Relaxed crystal structures

NiGa2ZrN4 (R-3m), relaxed in r2SCAN:
{"group": "R-3m", "cell": {"a": 3.2, "c": 30.927}, "sites": [["Ni", "3a", 0, 0, 0], ["Ga", "6c", 0, 0, 0.2636], ["Zr", "3b", 0, 0, 0.5], ["N", "6c", 0, 0, 0.2039], ["N", "6c", 0, 0, 0.3758]]}

NiGa2ZrN4 (P-3m1), relaxed in r2SCAN:
{"group": "P-3m1", "cell": {"a": 3.249, "c": 10.998}, "sites": [["Zr", "1a", 0, 0, 0], ["N", "2d", "1/3", "2/3", 0.103], ["Ga", "2d", "1/3", "2/3", 0.2742], ["N", "2c", 0, 0, 0.3346], ["Ni", "1b", 0, 0, 0.5]]}

NiGa2ZrN4 (Pmmm), relaxed in r2SCAN:
{"group": "Pmmm", "cell": {"a": 3.202, "b": 3.232, "c": 96.593}, "sites": [["Ni", "1b", 0.5, 0, 0], ["Ni", "1e", 0, 0.5, 0], ["Ni", "2q", 0, 0, 0.0193], ["Ni", "2t", 0.5, 0.5, 0.0197], ["Ni", "2r", 0, 0.5, 0.04], ["Ni", "2s", 0.5, 0, 0.038], ["Ga", "2t", 0.5, 0.5, 0.059], ["Ga", "2q", 0, 0, 0.0826], ["Ga", "2t", 0.5, 0.5, 0.1055], ["Ga", "2q", 0, 0, 0.1285], ["Ga", "2t", 0.5, 0.5, 0.1515], ["Ga", "2q", 0, 0, 0.1745], ["Ga", "2t", 0.5, 0.5, 0.1975], ["Ga", "2q", 0, 0, 0.2205], ["Ga", "2t", 0.5, 0.5, 0.2435], ["Ga", "2q", 0, 0, 0.2665], ["N", "2s", 0.5, 0, 0.071], ["N", "2r", 0, 0.5, 0.094], ["N", "2s", 0.5, 0, 0.117], ["N", "2r", 0, 0.5, 0.14], ["N", "2s", 0.5, 0, 0.163], ["N", "2r", 0, 0.5, 0.1859], ["N", "2s", 0.5, 0, 0.2089], ["N", "2r", 0, 0.5, 0.2319], ["N", "2s", 0.5, 0, 0.2549], ["N", "2r", 0, 0.5, 0.2779], ["Zr", "2t", 0.5, 0.5, 0.2938], ["Zr", "2q", 0, 0, 0.3219], ["Zr", "2t", 0.5, 0.5, 0.3468], ["Zr", "2q", 0, 0, 0.3702], ["Zr", "2t", 0.5, 0.5, 0.3941], ["N", "2q", 0, 0, 0.3001], ["N", "2t", 0.5, 0.5, 0.3224], ["N", "2q", 0, 0, 0.346], ["N", "2t", 0.5, 0.5, 0.3709], ["N", "2q", 0, 0, 0.3939], ["N", "2t", 0.5, 0.5, 0.4184], ["N", "2t", 0.5, 0.5, 0.4299], ["N", "2q", 0, 0, 0.4554], ["N", "2q", 0, 0, 0.4667], ["N", "2t", 0.5, 0.5, 0.4943]]}

NiGa2ZrN4 (Pmn21), relaxed in r2SCAN:
{"group": "Pmn2_1", "cell": {"a": 6.461, "b": 5.934, "c": 5.116}, "sites": [["Ga", "4b", 0.2468, 0.3445, 0], ["Zr", "2a", 0, 0.8394, -0.0106], ["Ni", "2a", 0, 0.159, 0.4876], ["N", "4b", 0.244, 0.3475, 0.3817], ["N", "2a", 0, 0.8217, 0.4001], ["N", "2a", 0, 0.1825, 0.8864]]}

NiGa2ZrN4 (Cm), relaxed in r2SCAN:
{"group": "Cm", "cell": {"a": 5.555, "b": 3.213, "c": 10.416, "beta": 91.96}, "sites": [["Ni", "2a", 0, 0, 0], ["Ga", "2a", 0.0319, 0, 0.5097], ["Ga", "2a", 0.7122, 0, 0.7577], ["Zr", "2a", 0.3489, 0, 0.2205], ["N", "2a", 0.0212, 0, 0.3226], ["N", "2a", 0.0518, 0, 0.8169], ["N", "2a", 0.6761, 0, 0.0925], ["N", "2a", 0.7021, 0, 0.5691]]}

ZnGa2ZrN4 (Pmn21), no spin, relaxed in r2SCAN:
{"group": "Pmn2_1", "cell": {"a": 6.518, "b": 5.807, "c": 5.27}, "sites": [["Ga", "4b", 0.2492, 0.3416, 0], ["Zr", "2a", 0, 0.8378, -0.0043], ["Zn", "2a", 0, 0.1735, 0.5], ["N", "4b", 0.249, 0.3457, 0.3702], ["N", "2a", 0, 0.8241, 0.3928], ["N", "2a", 0, 0.1827, 0.8885]]}

ZnGa2ZrN4 (P3m1), no spin, relaxed in r2SCAN:
{"group": "P3m1", "cell": {"a": 3.23, "c": 10.487}, "sites": [["Zn", "1a", 0, 0, 0], ["Ga", "1a", 0, 0, 0.4869], ["Ga", "1b", "1/3", "2/3", 0.2418], ["Zr", "1c", "2/3", "1/3", 0.7724], ["N", "1a", 0, 0, 0.185], ["N", "1a", 0, 0, 0.6736], ["N", "1b", "1/3", "2/3", 0.4295], ["N", "1b", "1/3", "2/3", 0.9]]}

NiGa2ZrN4 (Cm), relaxed in r2SCAN:
{"group": "Cm", "cell": {"a": 5.563, "b": 3.213, "c": 31.16, "beta": 90.53}, "sites": [["Ni", "2a", 0, 0, 0], ["N", "2a", 0.6716, 0, 0.0304], ["Zr", "2a", 0.3389, 0, 0.0739], ["N", "2a", 0.0064, 0, 0.1069], ["Ni", "2a", 1.0196, 0, 0.1674], ["N", "2a", 0.6876, 0, 0.1981], ["Zr", "2a", 0.3567, 0, 0.2416], ["N", "2a", 1.0251, 0, 0.2745], ["Ni", "2a", 1.0268, 0, 0.335], ["N", "2a", 0.6951, 0, 0.3659], ["Zr", "2a", 0.3639, 0, 0.4085], ["N", "2a", 1.0323, 0, 0.4426], ["Ga", "2a", 1.0354, 0, 0.5051], ["N", "2a", 0.7031, 0, 0.525], ["Ga", "2a", 0.7063, 0, 0.5878], ["N", "2a", 1.0408, 0, 0.6078], ["Ga", "2a", 0.044, 0, 0.6706], ["N", "2a", 0.7116, 0, 0.6906], ["Ga", "2a", 0.7149, 0, 0.7534], ["N", "2a", 0.0493, 0, 0.7733], ["Ga", "2a", 0.0525, 0, 0.8362], ["N", "2a", 0.7202, 0, 0.8561], ["Ga", "2a", 0.7217, 0, 0.9191], ["N", "2a", 0.0584, 0, 0.9388]]}

NiGa2ZrN4 (Cm), relaxed in r2SCAN:
{"group": "Cm", "cell": {"a": 5.568, "b": 3.218, "c": 41.482, "beta": 90.72}, "sites": [["Ni", "2a", 0, 0, 0], ["N", "2a", 0.6725, 0, 0.0227], ["Zr", "2a", 0.3406, 0, 0.0555], ["N", "2a", 0.0086, 0, 0.0802], ["Ni", "2a", 0.0647, 0, 0.1254], ["N", "2a", 0.3976, 0, 0.1484], ["Zr", "2a", 0.7334, 0, 0.181], ["N", "2a", 0.0704, 0, 0.2057], ["Ni", "2a", 0.0297, 0, 0.2511], ["N", "2a", 0.7004, 0, 0.2741], ["Zr", "2a", 0.3698, 0, 0.3067], ["N", "2a", 0.0377, 0, 0.3313], ["Ni", "2a", 0.0024, 0, 0.3767], ["N", "2a", 0.3395, 0, 0.3999], ["Zr", "2a", 0.6757, 0, 0.432], ["N", "2a", 0.0109, 0, 0.4574], ["Ga", "2a", 0.0146, 0, 0.5041], ["N", "2a", 0.6826, 0, 0.519], ["Ga", "2a", 0.6871, 0, 0.5663], ["N", "2a", 0.0219, 0, 0.5812], ["Ga", "2a", 0.0263, 0, 0.6284], ["N", "2a", 0.6942, 0, 0.6433], ["Ga", "2a", 0.6987, 0, 0.6906], ["N", "2a", 0.0335, 0, 0.7055], ["Ga", "2a", 0.0379, 0, 0.7527], ["N", "2a", 0.7058, 0, 0.7676], ["Ga", "2a", 0.7103, 0, 0.8149], ["N", "2a", 0.0451, 0, 0.8298], ["Ga", "2a", 0.0495, 0, 0.8771], ["N", "2a", 0.7175, 0, 0.8919], ["Ga", "2a", 0.7202, 0, 0.9393], ["N", "2a", 0.0573, 0, 0.9541]]}

NiGa2ZrN4 (P3m1), relaxed in r2SCAN:
{"group": "P3m1", "cell": {"a": 3.202, "c": 40.242}, "sites": [["Ni", "1a", 0, 0, 0], ["N", "1b", "1/3", "2/3", 0.0244], ["Zr", "1c", "2/3", "1/3", 0.056], ["N", "1a", 0, 0, 0.0849], ["Ni", "1b", "1/3", "2/3", 0.1157], ["N", "1c", "2/3", "1/3", 0.1438], ["Zr", "1a", 0, 0, 0.1746], ["N", "1b", "1/3", "2/3", 0.2033], ["Ni", "1c", "2/3", "1/3", 0.234], ["N", "1a", 0, 0, 0.2622], ["Zr", "1b", "1/3", "2/3", 0.293], ["N", "1c", "2/3", "1/3", 0.3216], ["Ni", "1a", 0, 0, 0.3528], ["N", "1b", "1/3", "2/3", 0.3798], ["Zr", "1c", "2/3", "1/3", 0.4118], ["N", "1a", 0, 0, 0.4386], ["Ga", "1a", 0, 0, 0.4867], ["N", "1b", "1/3", "2/3", 0.5025], ["Ga", "1b", "1/3", "2/3", 0.5509], ["N", "1a", 0, 0, 0.5667], ["Ga", "1a", 0, 0, 0.6152], ["N", "1b", "1/3", "2/3", 0.631], ["Ga", "1b", "1/3", "2/3", 0.6794], ["N", "1a", 0, 0, 0.6952], ["Ga", "1a", 0, 0, 0.7437], ["N", "1b", "1/3", "2/3", 0.7594], ["Ga", "1b", "1/3", "2/3", 0.8079], ["N", "1a", 0, 0, 0.8237], ["Ga", "1a", 0, 0, 0.8722], ["N", "1b", "1/3", "2/3", 0.8879], ["Ga", "1b", "1/3", "2/3", 0.9365], ["N", "1a", 0, 0, 0.9522]]}

NiGa2ZrN4 (P3m1), relaxed in r2SCAN:
{"group": "P3m1", "cell": {"a": 3.202, "c": 99.789}, "sites": [["Ni", "1a", 0, 0, 0], ["N", "1b", "1/3", "2/3", 0.0097], ["Zr", "1c", "2/3", "1/3", 0.0223], ["N", "1a", 0, 0, 0.0342], ["Ni", "1b", "1/3", "2/3", 0.0463], ["N", "1c", "2/3", "1/3", 0.0579], ["Zr", "1a", 0, 0, 0.0701], ["N", "1b", "1/3", "2/3", 0.0819], ["Ni", "1c", "2/3", "1/3", 0.0939], ["N", "1a", 0, 0, 0.1057], ["Zr", "1b", "1/3", "2/3", 0.1178], ["N", "1c", "2/3", "1/3", 0.1296], ["Ni", "1a", 0, 0, 0.1416], ["N", "1b", "1/3", "2/3", 0.1534], ["Zr", "1c", "2/3", "1/3", 0.1655], ["N", "1a", 0, 0, 0.1773], ["Ni", "1b", "1/3", "2/3", 0.1893], ["N", "1c", "2/3", "1/3", 0.2011], ["Zr", "1a", 0, 0, 0.2132], ["N", "1b", "1/3", "2/3", 0.225], ["Ni", "1c", "2/3", "1/3", 0.237], ["N", "1a", 0, 0, 0.2488], ["Zr", "1b", "1/3", "2/3", 0.2609], ["N", "1c", "2/3", "1/3", 0.2727], ["Ni", "1a", 0, 0, 0.2847], ["N", "1b", "1/3", "2/3", 0.2965], ["Zr", "1c", "2/3", "1/3", 0.3086], ["N", "1a", 0, 0, 0.3204], ["Ni", "1b", "1/3", "2/3", 0.3324], ["N", "1c", "2/3", "1/3", 0.3441], ["Zr", "1a", 0, 0, 0.3563], ["N", "1b", "1/3", "2/3", 0.3681], ["Ni", "1c", "2/3", "1/3", 0.3802], ["N", "1a", 0, 0, 0.3918], ["Zr", "1b", "1/3", "2/3", 0.404], ["N", "1c", "2/3", "1/3", 0.4158], ["Ni", "1a", 0, 0, 0.4281], ["N", "1b", "1/3", "2/3", 0.4391], ["Zr", "1c", "2/3", "1/3", 0.4519], ["N", "1a", 0, 0, 0.4628], ["Ga", "1a", 0, 0, 0.4822], ["N", "1b", "1/3", "2/3", 0.4885], ["Ga", "1b", "1/3", "2/3", 0.5081], ["N", "1a", 0, 0, 0.5144], ["Ga", "1a", 0, 0, 0.534], ["N", "1b", "1/3", "2/3", 0.5403], ["Ga", "1b", "1/3", "2/3", 0.5599], ["N", "1a", 0, 0, 0.5662], ["Ga", "1a", 0, 0, 0.5858], ["N", "1b", "1/3", "2/3", 0.5921], ["Ga", "1b", "1/3", "2/3", 0.6117], ["N", "1a", 0, 0, 0.618], ["Ga", "1a", 0, 0, 0.6376], ["N", "1b", "1/3", "2/3", 0.6439], ["Ga", "1b", "1/3", "2/3", 0.6635], ["N", "1a", 0, 0, 0.6698], ["Ga", "1a", 0, 0, 0.6894], ["N", "1b", "1/3", "2/3", 0.6957], ["Ga", "1b", "1/3", "2/3", 0.7153], ["N", "1a", 0, 0, 0.7216], ["Ga", "1a", 0, 0, 0.7412], ["N", "1b", "1/3", "2/3", 0.7475], ["Ga", "1b", "1/3", "2/3", 0.7671], ["N", "1a", 0, 0, 0.7735], ["Ga", "1a", 0, 0, 0.793], ["N", "1b", "1/3", "2/3", 0.7994], ["Ga", "1b", "1/3", "2/3", 0.8189], ["N", "1a", 0, 0, 0.8253], ["Ga", "1a", 0, 0, 0.8448], ["N", "1b", "1/3", "2/3", 0.8512], ["Ga", "1b", "1/3", "2/3", 0.8707], ["N", "1a", 0, 0, 0.8771], ["Ga", "1a", 0, 0, 0.8967], ["N", "1b", "1/3", "2/3", 0.903], ["Ga", "1b", "1/3", "2/3", 0.9226], ["N", "1a", 0, 0, 0.9289], ["Ga", "1a", 0, 0, 0.9485], ["N", "1b", "1/3", "2/3", 0.9548], ["Ga", "1b", "1/3", "2/3", 0.9744], ["N", "1a", 0, 0, 0.9807]]}

ZnGa2ZrN4 (P3m1), no spin, relaxed in r2SCAN:
{"group": "P3m1", "cell": {"a": 3.219, "c": 41.131}, "sites": [["Zn", "1a", 0, 0, 0], ["N", "1b", "1/3", "2/3", 0.0263], ["Zr", "1c", "2/3", "1/3", 0.0583], ["N", "1a", 0, 0, 0.0846], ["Zn", "1b", "1/3", "2/3", 0.1218], ["N", "1c", "2/3", "1/3", 0.149], ["Zr", "1a", 0, 0, 0.181], ["N", "1b", "1/3", "2/3", 0.2072], ["Zn", "1c", "2/3", "1/3", 0.2444], ["N", "1a", 0, 0, 0.2716], ["Zr", "1b", "1/3", "2/3", 0.3036], ["N", "1c", "2/3", "1/3", 0.3298], ["Zn", "1a", 0, 0, 0.367], ["N", "1b", "1/3", "2/3", 0.3942], ["Zr", "1c", "2/3", "1/3", 0.4262], ["N", "1a", 0, 0, 0.4519], ["Ga", "1a", 0, 0, 0.4989], ["N", "1b", "1/3", "2/3", 0.5143], ["Ga", "1b", "1/3", "2/3", 0.5616], ["N", "1a", 0, 0, 0.577], ["Ga", "1a", 0, 0, 0.6244], ["N", "1b", "1/3", "2/3", 0.6397], ["Ga", "1b", "1/3", "2/3", 0.6871], ["N", "1a", 0, 0, 0.7025], ["Ga", "1a", 0, 0, 0.7498], ["N", "1b", "1/3", "2/3", 0.7652], ["Ga", "1b", "1/3", "2/3", 0.8126], ["N", "1a", 0, 0, 0.828], ["Ga", "1a", 0, 0, 0.8753], ["N", "1b", "1/3", "2/3", 0.8907], ["Ga", "1b", "1/3", "2/3", 0.9381], ["N", "1a", 0, 0, 0.9533]]}

NiGa2ZrN4 (P31m), relaxed in r2SCAN:
{"group": "P31m", "cell": {"a": 5.593, "c": 20.792}, "sites": [["Ni", "3c", 0.2709, 0, 0], ["Ni", "3c", 0.6535, 0, 0.0968], ["Ga", "3c", 0.3315, 0, 0.2163], ["Ga", "3c", 0.3333, 0, 0.4638], ["Ga", "3c", 0.6664, 0, 0.3402], ["Ga", "3c", 0.6666, 0, 0.5873], ["Zr", "3c", 0.333, 0, 0.7301], ["Zr", "3c", 0.6653, 0, 0.8685], ["N", "1a", 0, 0, 0.7956], ["N", "2b", "1/3", "2/3", 0.796], ["N", "3c", 0.307, 0, 0.0817], ["N", "3c", 0.3329, 0, 0.3118], ["N", "3c", 0.3333, 0, 0.5588], ["N", "3c", 0.3319, 0, 0.9119], ["N", "3c", 0.6643, 0, 0.1901], ["N", "3c", 0.6666, 0, 0.4353], ["N", "3c", 0.6667, 0, 0.6813]]}

NiZrN2 (P3m1), relaxed in r2SCAN:
{"group": "P3m1", "cell": {"a": 3.281, "c": 10.42}, "sites": [["N", "1b", "1/3", "2/3", 0], ["Zr", "1a", 0, 0, 0.0855], ["N", "1c", "2/3", "1/3", 0.2237], ["Zr", "1b", "1/3", "2/3", 0.3618], ["N", "1a", 0, 0, 0.4489], ["Ni", "1a", 0, 0, 0.6273], ["N", "1a", 0, 0, 0.7907], ["Ni", "1b", "1/3", "2/3", 0.8151]]}
